Relaxed structures: P-3m1 PdTe2(0001) on P3121 BaZnO2(0001)

9 cells of PdTe2(0001) on 4 of BaZnO2(0001), with [1-210] along [1-210]; the film is strained by −3.6% and −3.6% in the plane and +5.0% along its normal. The learned potential PET-MAD placed the film on the substrate, for up to three pairs of terminations. DFT then relaxed up to 6 Å on each side of the interface, with the rest of the substrate held and the rest of the film rigid, and the same atoms of each slab alone.

The interface (36 Ba, 72 O, 27 Pd, 54 Te and 36 Zn atoms), relaxed in r2SCAN+rVV10:
225
Lattice="5.8628 10.1546 0 -11.7255 0 0 0 0 50.4" pbc="T T F"
Ba -6.415 4.642 7.686
Ba -0.553 4.642 7.686
O -5.385 2.327 7.759
O 0.477 2.327 7.759
Ba -9.993 0.103 7.918
Ba -4.131 0.103 7.918
O -5.236 8.069 8.298
O 0.627 8.069 8.298
O -8.251 3.701 8.753
O -2.388 3.701 8.753
Zn -9.966 3.035 9.015
Zn -4.104 3.035 9.015
Zn -6.797 8.237 9.222
Zn -0.934 8.237 9.222
O -2.216 9.53 9.606
O 3.646 9.53 9.606
O -5.186 4.419 9.909
O 0.677 4.419 9.909
Ba -6.918 1.912 10.057
Ba -1.055 1.912 10.057
Ba -3.898 6.718 10.13
Ba 1.965 6.718 10.13
O -10.102 1.456 10.33
O -4.239 1.456 10.33
O -7.175 6.75 10.439
O -1.312 6.75 10.439
Zn -6.461 5.138 11.219
Zn -0.598 5.138 11.219
Zn -3.387 10.129 11.18
Zn 2.476 10.129 11.18
O -4.194 8.636 12.062
O 1.669 8.636 12.062
O -7.215 3.641 12.155
O -1.353 3.641 12.155
Ba -3.972 3.332 12.307
Ba 1.891 3.332 12.307
Ba -6.831 8.448 12.441
Ba -0.968 8.448 12.441
O -7.955 0.65 12.576
O -2.092 0.65 12.576
O -5.05 5.743 12.606
O 0.812 5.743 12.606
Zn -7.078 2.105 13.456
Zn -1.215 2.105 13.456
Zn -4.147 7.182 13.456
Zn 1.716 7.182 13.456
O -5.354 2.146 14.295
O 0.509 2.146 14.295
O -2.423 7.223 14.295
O 3.44 7.223 14.295
Ba -9.698 0 14.573
Ba -3.835 0 14.573
Ba -6.767 5.077 14.573
Ba -0.904 5.077 14.573
O -8.285 2.932 14.852
O -2.423 2.932 14.852
O -5.354 8.009 14.852
O 0.509 8.009 14.852
Zn -4.147 2.972 15.69
Zn 1.716 2.972 15.69
Zn -1.215 8.05 15.69
Zn 4.647 8.05 15.69
O -5.044 4.445 16.529
O 0.819 4.445 16.529
O -2.112 9.522 16.529
O 3.75 9.522 16.529
Ba -6.876 1.756 16.807
Ba -1.014 1.756 16.807
Ba -3.945 6.833 16.807
Ba 1.918 6.833 16.807
O -10.122 1.513 17.085
O -4.259 1.513 17.085
O -7.19 6.591 17.085
O -1.328 6.591 17.085
Zn -9.295 0 17.924
Zn -3.432 0 17.924
Zn -6.364 5.077 17.924
Zn -0.501 5.077 17.924
O -7.19 3.564 18.762
O -1.328 3.564 18.762
O -4.259 8.641 18.762
O 1.604 8.641 18.762
Ba -3.945 3.322 19.041
Ba 1.918 3.322 19.041
Ba -1.014 8.399 19.041
Ba 4.849 8.399 19.041
O -7.975 0.632 19.319
O -2.112 0.632 19.319
O -5.044 5.71 19.319
O 0.819 5.71 19.319
Zn -7.078 2.105 20.158
Zn -1.215 2.105 20.158
Zn -4.147 7.182 20.158
Zn 1.716 7.182 20.158
O -5.354 2.146 20.996
O 0.509 2.146 20.996
O -2.423 7.223 20.996
O 3.44 7.223 20.996
Ba -9.698 0 21.274
Ba -3.835 0 21.274
Ba -6.767 5.077 21.274
Ba -0.904 5.077 21.274
O -8.285 2.932 21.553
O -2.423 2.932 21.553
O -5.354 8.009 21.553
O 0.509 8.009 21.553
Zn -9.997 2.982 22.403
Zn -4.135 2.976 22.37
Zn -7.076 8.047 22.404
Zn -1.239 8.064 22.377
O -5.01 4.393 23.249
O 3.742 9.505 23.236
O -2.073 9.578 23.183
O 0.804 4.427 23.253
Ba -4.025 6.778 23.449
Ba 1.935 6.832 23.425
Ba -0.988 1.739 23.451
Ba -6.842 1.823 23.498
O -1.38 6.593 23.745
O -4.253 1.511 23.798
O -7.205 6.575 23.815
O -10.032 1.645 23.907
Zn -9.173 0.096 24.69
Zn -3.465 0.056 24.717
Zn -0.544 5.149 24.663
Zn -6.706 5.384 25.241
O -4.349 8.752 25.228
O -1.381 3.593 25.38
O 1.798 8.562 25.486
O -7.075 3.523 25.64
Ba -4.093 3.594 25.566
Ba 1.95 3.549 25.703
Ba -0.848 8.369 25.656
Ba 4.82 8.573 25.688
O -7.633 0.603 25.846
O -1.979 0.754 25.827
O 0.905 5.863 25.775
O -4.993 5.945 25.996
Zn -4.094 7.49 26.609
Zn -1.349 2.247 26.671
Zn 2.023 7.08 26.72
Zn -7.068 2.043 26.874
O -7.892 6.284 26.92
O -2.423 7.062 27.414
Te -7.007 5.695 28.68
Te -2.787 5.74 28.848
Te -4.997 2.19 28.886
Te -4.867 9.055 28.928
Te -8.809 2.181 29.01
Te 0.957 5.659 29.021
Te 2.876 8.975 28.988
Te -0.97 2.227 29.152
Te -0.906 9.001 29.155
Pd -4.834 6.758 30.268
Pd -6.883 3.335 30.418
Pd 2.958 6.721 30.442
Pd -2.994 3.252 30.49
Pd 0.987 3.388 30.519
Pd -0.976 6.724 30.536
Pd -2.91 10.105 30.509
Pd 4.894 10.07 30.49
Pd 0.999 10.131 30.553
Te -4.928 4.526 31.691
Te -6.769 7.789 31.809
Te -1.081 4.437 31.918
Te -8.749 4.48 31.877
Te -2.939 7.845 31.936
Te -10.734 1.086 31.989
Te -6.828 1.058 32.008
Te 1.015 7.834 31.952
Te -2.894 0.96 32.058
Te -8.733 2.24 34.41
Te -4.824 2.24 34.41
Te -0.916 2.24 34.41
Te -6.778 5.625 34.41
Te -2.87 5.625 34.41
Te 1.039 5.625 34.41
Te -4.824 9.01 34.41
Te -0.916 9.01 34.41
Te 2.993 9.01 34.41
Pd -6.779 3.37 35.868
Pd -2.871 3.37 35.868
Pd 1.038 3.37 35.868
Pd -4.825 6.755 35.868
Pd -0.917 6.755 35.868
Pd 2.992 6.755 35.868
Pd -2.871 10.14 35.868
Pd 1.038 10.14 35.868
Pd 4.946 10.14 35.868
Te -10.688 1.117 37.327
Te -6.779 1.117 37.327
Te -2.871 1.117 37.327
Te -8.734 4.502 37.327
Te -4.825 4.502 37.327
Te -0.917 4.502 37.327
Te -6.779 7.887 37.327
Te -2.871 7.887 37.327
Te 1.038 7.887 37.327
Te -8.728 2.237 39.859
Te -4.819 2.237 39.859
Te -0.911 2.237 39.859
Te -6.773 5.622 39.859
Te -2.865 5.622 39.859
Te 1.044 5.622 39.859
Te -4.819 9.007 39.859
Te -0.911 9.007 39.859
Te 2.998 9.007 39.859
Pd -6.773 3.368 41.294
Pd -2.865 3.368 41.294
Pd 1.044 3.368 41.294
Pd -4.819 6.753 41.294
Pd -0.911 6.753 41.294
Pd 2.998 6.753 41.294
Pd -2.865 10.137 41.294
Pd 1.044 10.137 41.294
Pd 4.952 10.137 41.294
Te -10.68 1.113 42.76
Te -6.772 1.113 42.76
Te -2.863 1.113 42.76
Te -8.726 4.497 42.76
Te -4.818 4.497 42.76
Te -0.909 4.497 42.76
Te -6.772 7.882 42.76
Te -2.863 7.882 42.76
Te 1.045 7.882 42.76

The strained slab of P-3m1 PdTe2(0001) alone (27 Pd and 54 Te atoms), relaxed in r2SCAN+rVV10:
81
Lattice="5.8628 10.1546 0 -11.7255 0 0 0 0 26.88" pbc="T T F"
Te -8.781 2.222 6.546
Te -4.872 2.222 6.546
Te -0.964 2.222 6.546
Te -6.827 5.606 6.546
Te -2.918 5.606 6.546
Te 0.99 5.606 6.546
Te -4.872 8.991 6.546
Te -0.964 8.991 6.546
Te 2.945 8.991 6.546
Pd -6.829 3.35 8.014
Pd -2.92 3.35 8.014
Pd 0.988 3.35 8.014
Pd -4.874 6.735 8.014
Pd -0.966 6.735 8.014
Pd 2.943 6.735 8.014
Pd -2.92 10.12 8.014
Pd 0.989 10.12 8.014
Pd 4.897 10.12 8.014
Te -10.739 1.093 9.449
Te -6.83 1.093 9.449
Te -2.922 1.093 9.449
Te -8.784 4.478 9.449
Te -4.876 4.478 9.449
Te -0.967 4.478 9.449
Te -6.83 7.863 9.449
Te -2.922 7.863 9.449
Te 0.987 7.863 9.449
Te -8.782 2.227 11.983
Te -4.873 2.227 11.983
Te -0.965 2.227 11.983
Te -6.827 5.612 11.983
Te -2.919 5.612 11.983
Te 0.99 5.612 11.983
Te -4.873 8.997 11.983
Te -0.965 8.997 11.983
Te 2.944 8.997 11.983
Pd -6.828 3.358 13.442
Pd -2.92 3.358 13.442
Pd 0.989 3.358 13.442
Pd -4.874 6.742 13.442
Pd -0.966 6.742 13.442
Pd 2.943 6.742 13.442
Pd -2.92 10.127 13.442
Pd 0.989 10.127 13.442
Pd 4.897 10.127 13.442
Te -10.737 1.104 14.901
Te -6.829 1.104 14.901
Te -2.92 1.104 14.901
Te -8.783 4.489 14.901
Te -4.874 4.489 14.901
Te -0.966 4.489 14.901
Te -6.829 7.874 14.901
Te -2.92 7.874 14.901
Te 0.989 7.874 14.901
Te -8.777 2.225 17.433
Te -4.868 2.225 17.433
Te -0.96 2.225 17.433
Te -6.822 5.609 17.433
Te -2.914 5.609 17.433
Te 0.995 5.609 17.433
Te -4.868 8.994 17.433
Te -0.96 8.994 17.433
Te 2.949 8.994 17.433
Pd -6.822 3.355 18.868
Pd -2.914 3.355 18.868
Pd 0.995 3.355 18.868
Pd -4.868 6.74 18.868
Pd -0.96 6.74 18.868
Pd 2.949 6.74 18.868
Pd -2.914 10.125 18.868
Pd 0.995 10.125 18.868
Pd 4.903 10.125 18.868
Te -10.729 1.1 20.334
Te -6.821 1.1 20.334
Te -2.912 1.1 20.334
Te -8.775 4.485 20.334
Te -4.867 4.485 20.334
Te -0.958 4.485 20.334
Te -6.821 7.87 20.334
Te -2.912 7.87 20.334
Te 0.996 7.87 20.334

The interface (36 Ba, 72 O, 27 Pd, 54 Te and 36 Zn atoms), relaxed in r2SCAN+rVV10:
225
Lattice="5.8628 10.1546 0 -11.7255 0 0 0 0 50.4" pbc="T T F"
O -5.897 4.322 7.611
O -0.034 4.322 7.611
O -2.541 9.894 7.704
O 3.321 9.894 7.704
Zn -4.44 3.203 7.78
Zn 1.423 3.203 7.78
Zn -1.883 8.304 7.837
Zn 3.98 8.304 7.837
O -8.864 4.275 8.249
O -3.001 4.275 8.249
Ba -7.215 1.972 8.317
Ba -1.352 1.972 8.317
Ba -4.467 6.399 8.386
Ba 1.396 6.399 8.386
O -7.158 6.869 8.658
O -1.295 6.869 8.658
O -10.512 1.614 8.787
O -4.649 1.614 8.787
Zn -7.172 4.903 8.955
Zn -1.31 4.903 8.955
Zn -9.508 0.091 9.376
Zn -3.645 0.091 9.376
O -4.242 8.682 10.286
O 1.621 8.682 10.286
O -7.107 3.694 10.485
O -1.244 3.694 10.485
O -8.034 0.719 10.747
O -2.171 0.719 10.747
Ba -3.98 3.459 10.772
Ba 1.882 3.459 10.772
O -4.986 5.792 10.834
O 0.877 5.792 10.834
Ba -0.963 8.518 10.805
Ba 4.9 8.518 10.805
Zn -7.076 2.127 11.676
Zn -1.214 2.127 11.676
Zn -4.096 7.203 11.665
Zn 1.766 7.203 11.665
O -5.354 2.146 12.568
O 0.509 2.146 12.568
O -2.423 7.223 12.568
O 3.44 7.223 12.568
Ba -9.698 0 12.846
Ba -3.835 0 12.846
Ba -6.767 5.077 12.846
Ba -0.904 5.077 12.846
O -8.285 2.932 13.124
O -2.423 2.932 13.124
O -5.354 8.009 13.124
O 0.509 8.009 13.124
Zn -4.147 2.972 13.963
Zn 1.716 2.972 13.963
Zn -1.215 8.05 13.963
Zn 4.647 8.05 13.963
O -5.044 4.445 14.801
O 0.819 4.445 14.801
O -2.112 9.522 14.801
O 3.75 9.522 14.801
Ba -6.876 1.756 15.08
Ba -1.014 1.756 15.08
Ba -3.945 6.833 15.08
Ba 1.918 6.833 15.08
O -10.122 1.513 15.358
O -4.259 1.513 15.358
O -7.19 6.591 15.358
O -1.328 6.591 15.358
Zn -9.295 0 16.197
Zn -3.432 0 16.197
Zn -6.364 5.077 16.197
Zn -0.501 5.077 16.197
O -7.19 3.564 17.035
O -1.328 3.564 17.035
O -4.259 8.641 17.035
O 1.604 8.641 17.035
Ba -3.945 3.322 17.314
Ba 1.918 3.322 17.314
Ba -1.014 8.399 17.314
Ba 4.849 8.399 17.314
O -7.975 0.632 17.592
O -2.112 0.632 17.592
O -5.044 5.71 17.592
O 0.819 5.71 17.592
Zn -7.078 2.105 18.43
Zn -1.215 2.105 18.43
Zn -4.147 7.182 18.43
Zn 1.716 7.182 18.43
O -5.354 2.146 19.269
O 0.509 2.146 19.269
O -2.423 7.223 19.269
O 3.44 7.223 19.269
Ba -9.698 0 19.547
Ba -3.835 0 19.547
Ba -6.767 5.077 19.547
Ba -0.904 5.077 19.547
O -8.285 2.932 19.826
O -2.423 2.932 19.826
O -5.354 8.009 19.826
O 0.509 8.009 19.826
Zn -4.147 2.972 20.664
Zn 1.716 2.972 20.664
Zn -1.215 8.05 20.664
Zn 4.647 8.05 20.664
O -5.016 4.444 21.543
O 0.805 4.401 21.507
O 3.715 9.471 21.545
O -2.105 9.492 21.582
Ba -6.806 1.711 21.747
Ba -1.042 1.728 21.689
Ba 1.869 6.849 21.79
Ba -3.886 6.813 21.869
O -10.119 1.43 22.021
O -4.195 1.531 22.035
O -7.242 6.51 21.961
O -1.27 6.545 21.977
Zn -3.49 0.012 22.949
Zn -6.429 5.042 22.886
Zn -0.561 5.051 22.937
Zn -9.262 0 22.976
O -1.228 3.424 23.718
Ba -6.73 8.396 23.826
O 1.445 8.705 23.771
Ba -9.69 3.313 23.857
O -7.099 3.515 23.853
O -4.082 8.673 24.018
Ba -3.846 3.553 24.064
Ba -1.112 8.243 24.145
O 0.899 5.68 24.192
O -2.07 0.588 24.32
O -5.319 5.934 24.256
O -8.106 0.765 24.468
Zn -6.673 1.855 24.949
Zn -0.87 1.862 24.872
O -2.325 6.08 24.933
Zn 1.785 7.107 25.056
Zn -3.948 6.951 25.215
O -4.968 1.838 25.526
O 3.527 7.442 25.583
O 0.674 2.252 25.739
Ba -0.559 4.964 26.222
Ba -6.848 5.56 26.23
Ba 2.148 9.93 26.194
Ba -9.901 0.106 26.285
O 0.38 7.588 26.512
O -4.88 7.513 26.849
Te -0.165 7.951 28.499
Te -4.3 7.798 28.819
Te -0.442 1.144 28.973
Te 1.748 4.491 28.98
Te 3.606 7.941 29.008
Te -8.069 1.2 29.055
Te -2.43 4.339 29.062
Te -4.266 1.212 29.247
Te -6.147 4.382 29.285
Pd -2.259 6.7 30.227
Pd 1.609 6.809 30.349
Pd -10.129 0.064 30.38
Pd -6.207 0.04 30.543
Pd -0.332 3.378 30.465
Pd -6.174 6.781 30.492
Pd -2.281 0 30.554
Pd -8.169 3.377 30.657
Pd -4.23 3.37 30.766
Te -2.316 8.934 31.65
Te -0.318 5.689 31.79
Te 1.571 9.005 31.878
Te -6.117 9.053 31.874
Te -10.146 2.284 32.022
Te -8.189 5.725 31.959
Te -4.194 5.735 31.989
Te -2.219 2.236 32.05
Te -6.233 2.291 32.188
Te -8.224 1.095 34.459
Te -4.316 1.095 34.459
Te -0.407 1.095 34.459
Te -6.27 4.48 34.459
Te -2.361 4.48 34.459
Te 1.547 4.48 34.459
Te -4.316 7.865 34.459
Te -0.407 7.865 34.459
Te 3.501 7.865 34.459
Pd -8.223 3.354 35.917
Pd -4.314 3.354 35.917
Pd -0.406 3.354 35.917
Pd -6.269 6.739 35.917
Pd -2.36 6.739 35.917
Pd 1.548 6.739 35.917
Pd -4.314 10.124 35.917
Pd -0.406 10.124 35.917
Pd 3.503 10.124 35.917
Te -10.175 2.227 37.376
Te -6.266 2.227 37.376
Te -2.357 2.227 37.376
Te -8.22 5.612 37.376
Te -4.312 5.612 37.376
Te -0.403 5.612 37.376
Te -6.266 8.997 37.376
Te -2.358 8.997 37.376
Te 1.551 8.997 37.376
Te -8.224 1.09 39.908
Te -4.316 1.09 39.908
Te -0.407 1.09 39.908
Te -6.27 4.475 39.908
Te -2.361 4.475 39.908
Te 1.547 4.475 39.908
Te -4.316 7.86 39.908
Te -0.407 7.86 39.908
Te 3.501 7.86 39.908
Pd -8.222 3.347 41.343
Pd -4.314 3.347 41.343
Pd -0.405 3.347 41.343
Pd -6.268 6.732 41.343
Pd -2.359 6.732 41.343
Pd 1.549 6.732 41.343
Pd -4.314 10.117 41.343
Pd -0.405 10.117 41.343
Pd 3.503 10.117 41.343
Te -10.175 2.219 42.809
Te -6.266 2.219 42.809
Te -2.357 2.219 42.809
Te -8.22 5.603 42.809
Te -4.312 5.603 42.809
Te -0.403 5.603 42.809
Te -6.266 8.988 42.809
Te -2.358 8.988 42.809
Te 1.551 8.988 42.809

The interface (36 Ba, 72 O, 27 Pd, 54 Te and 36 Zn atoms), relaxed in r2SCAN+rVV10:
225
Lattice="5.8628 10.1546 0 -11.7255 0 0 0 0 50.4" pbc="T T F"
Ba -9.472 0.129 6.899
Ba -3.609 0.129 6.899
O -8.395 2.409 7.164
O -2.532 2.409 7.164
O -5.052 8.397 7.491
O 0.81 8.397 7.491
Zn -9.686 3.201 8.101
Zn -3.824 3.201 8.101
Zn -6.651 8.2 8.304
Zn -0.788 8.2 8.304
O -2.132 9.442 8.771
O 3.73 9.442 8.771
O -4.899 4.343 8.988
O 0.964 4.343 8.988
Ba -6.843 1.852 9.112
Ba -0.98 1.852 9.112
Ba -3.837 6.802 9.09
Ba 2.026 6.802 9.09
O -10.193 1.399 9.259
O -4.331 1.399 9.259
O -7.076 6.717 9.488
O -1.214 6.717 9.488
Zn -6.311 5.117 10.193
Zn -0.448 5.117 10.193
Zn -3.455 10.13 10.168
Zn 2.407 10.13 10.168
O -7.169 3.622 11.076
O -1.306 3.622 11.076
O -4.213 8.645 11.101
O 1.649 8.645 11.101
Ba -9.804 3.298 11.36
Ba -3.941 3.298 11.36
Ba -0.989 8.479 11.445
Ba 4.873 8.479 11.445
O -8.015 0.707 11.556
O -2.153 0.707 11.556
O -5.001 5.687 11.657
O 0.862 5.687 11.657
Zn -7.078 2.105 12.46
Zn -1.215 2.105 12.46
Zn -4.147 7.182 12.46
Zn 1.716 7.182 12.46
O -5.354 2.146 13.298
O 0.509 2.146 13.298
O -2.423 7.223 13.298
O 3.44 7.223 13.298
Ba -9.698 0 13.576
Ba -3.835 0 13.576
Ba -6.767 5.077 13.576
Ba -0.904 5.077 13.576
O -8.285 2.932 13.855
O -2.423 2.932 13.855
O -5.354 8.009 13.855
O 0.509 8.009 13.855
Zn -4.147 2.972 14.693
Zn 1.716 2.972 14.693
Zn -1.215 8.05 14.693
Zn 4.647 8.05 14.693
O -5.044 4.445 15.532
O 0.819 4.445 15.532
O -2.112 9.522 15.532
O 3.75 9.522 15.532
Ba -6.876 1.756 15.81
Ba -1.014 1.756 15.81
Ba -3.945 6.833 15.81
Ba 1.918 6.833 15.81
O -10.122 1.513 16.089
O -4.259 1.513 16.089
O -7.19 6.591 16.089
O -1.328 6.591 16.089
Zn -9.295 0 16.927
Zn -3.432 0 16.927
Zn -6.364 5.077 16.927
Zn -0.501 5.077 16.927
O -7.19 3.564 17.766
O -1.328 3.564 17.766
O -4.259 8.641 17.766
O 1.604 8.641 17.766
Ba -3.945 3.322 18.044
Ba 1.918 3.322 18.044
Ba -1.014 8.399 18.044
Ba 4.849 8.399 18.044
O -7.975 0.632 18.322
O -2.112 0.632 18.322
O -5.044 5.71 18.322
O 0.819 5.71 18.322
Zn -7.078 2.105 19.161
Zn -1.215 2.105 19.161
Zn -4.147 7.182 19.161
Zn 1.716 7.182 19.161
O -5.354 2.146 19.999
O 0.509 2.146 19.999
O -2.423 7.223 19.999
O 3.44 7.223 19.999
Ba -9.698 0 20.278
Ba -3.835 0 20.278
Ba -6.767 5.077 20.278
Ba -0.904 5.077 20.278
O -8.285 2.932 20.556
O -2.423 2.932 20.556
O -5.354 8.009 20.556
O 0.509 8.009 20.556
Zn -10.006 2.939 21.414
Zn -4.145 2.936 21.412
Zn -7.062 8.068 21.412
Zn -1.203 8.066 21.404
O -2.09 9.54 22.225
O 3.775 9.544 22.225
O -5.075 4.364 22.293
O 0.792 4.367 22.29
Ba -3.922 6.758 22.42
Ba 1.951 6.761 22.426
Ba -6.889 1.791 22.508
Ba -1.019 1.786 22.508
O -10.118 1.469 22.813
O -4.259 1.459 22.804
O -7.128 6.599 22.772
O -1.273 6.597 22.766
Zn -6.372 5.092 23.674
Zn -0.502 5.095 23.662
Zn -3.418 10.111 23.678
Zn 2.463 10.122 23.687
O -4.185 8.511 24.363
O 1.712 8.517 24.384
O -7.232 3.63 24.577
O -1.342 3.65 24.602
Ba -0.898 8.488 24.729
Ba -9.784 3.197 24.796
Ba -3.904 3.209 24.764
Ba -6.778 8.473 24.775
O -7.885 0.748 24.889
O -1.993 0.769 24.889
O 0.879 5.762 25.029
O -4.998 5.742 25.062
Zn -3.749 7.057 25.589
Zn 2.143 7.05 25.596
Zn -6.793 1.839 25.811
Zn -0.958 1.911 25.83
O 3.769 6.905 26.369
O -2.112 6.986 26.358
O -5.458 2.579 26.731
O 0.341 2.65 26.817
Ba -6.582 4.942 26.889
Ba -0.667 5.091 26.899
Te -4.304 3.302 29.639
Te 1.535 6.667 29.621
Te -0.428 10.061 29.63
Te -8.27 3.249 29.669
Te -0.413 3.174 29.727
Te -2.418 6.681 29.696
Te -4.331 10.046 29.66
Te 3.496 10.063 29.661
Te -6.23 6.762 29.782
Pd -6.272 2.159 31.112
Pd -8.235 5.544 31.121
Pd -0.415 5.526 31.121
Pd -2.365 8.938 31.144
Pd 1.526 8.927 31.111
Pd -10.182 2.133 31.181
Pd -2.389 2.145 31.179
Pd -4.315 5.545 31.199
Pd -6.279 8.98 31.202
Te -8.2 1.033 32.579
Te -4.345 1.016 32.572
Te -0.415 1.051 32.629
Te -6.285 4.41 32.571
Te -2.349 4.41 32.553
Te 1.546 4.423 32.566
Te -4.306 7.833 32.621
Te -0.406 7.805 32.553
Te 3.479 7.811 32.584
Te -8.313 3.244 35.098
Te -4.405 3.244 35.098
Te -0.496 3.244 35.098
Te -6.359 6.628 35.098
Te -2.45 6.628 35.098
Te 1.458 6.628 35.098
Te -4.405 10.013 35.098
Te -0.496 10.013 35.098
Te 3.412 10.013 35.098
Pd -10.266 2.117 36.557
Pd -6.358 2.117 36.557
Pd -2.449 2.117 36.557
Pd -8.312 5.502 36.557
Pd -4.403 5.502 36.557
Pd -0.495 5.502 36.557
Pd -6.358 8.887 36.557
Pd -2.449 8.887 36.557
Pd 1.459 8.887 36.557
Te -8.309 0.991 38.016
Te -4.401 0.991 38.016
Te -0.492 0.991 38.016
Te -6.355 4.375 38.016
Te -2.446 4.375 38.016
Te 1.462 4.375 38.016
Te -4.401 7.76 38.016
Te -0.492 7.76 38.016
Te 3.416 7.76 38.016
Te -8.313 3.238 40.548
Te -4.404 3.238 40.548
Te -0.496 3.238 40.548
Te -6.359 6.623 40.548
Te -2.45 6.623 40.548
Te 1.458 6.623 40.548
Te -4.405 10.008 40.548
Te -0.496 10.008 40.548
Te 3.413 10.008 40.548
Pd -10.265 2.111 41.983
Pd -6.357 2.111 41.983
Pd -2.448 2.111 41.983
Pd -8.311 5.495 41.983
Pd -4.403 5.495 41.983
Pd -0.494 5.495 41.983
Pd -6.357 8.88 41.983
Pd -2.448 8.88 41.983
Pd 1.46 8.88 41.983
Te -8.309 0.982 43.449
Te -4.401 0.982 43.449
Te -0.492 0.982 43.449
Te -6.355 4.367 43.449
Te -2.446 4.367 43.449
Te 1.462 4.367 43.449
Te -4.401 7.752 43.449
Te -0.492 7.752 43.449
Te 3.416 7.752 43.449
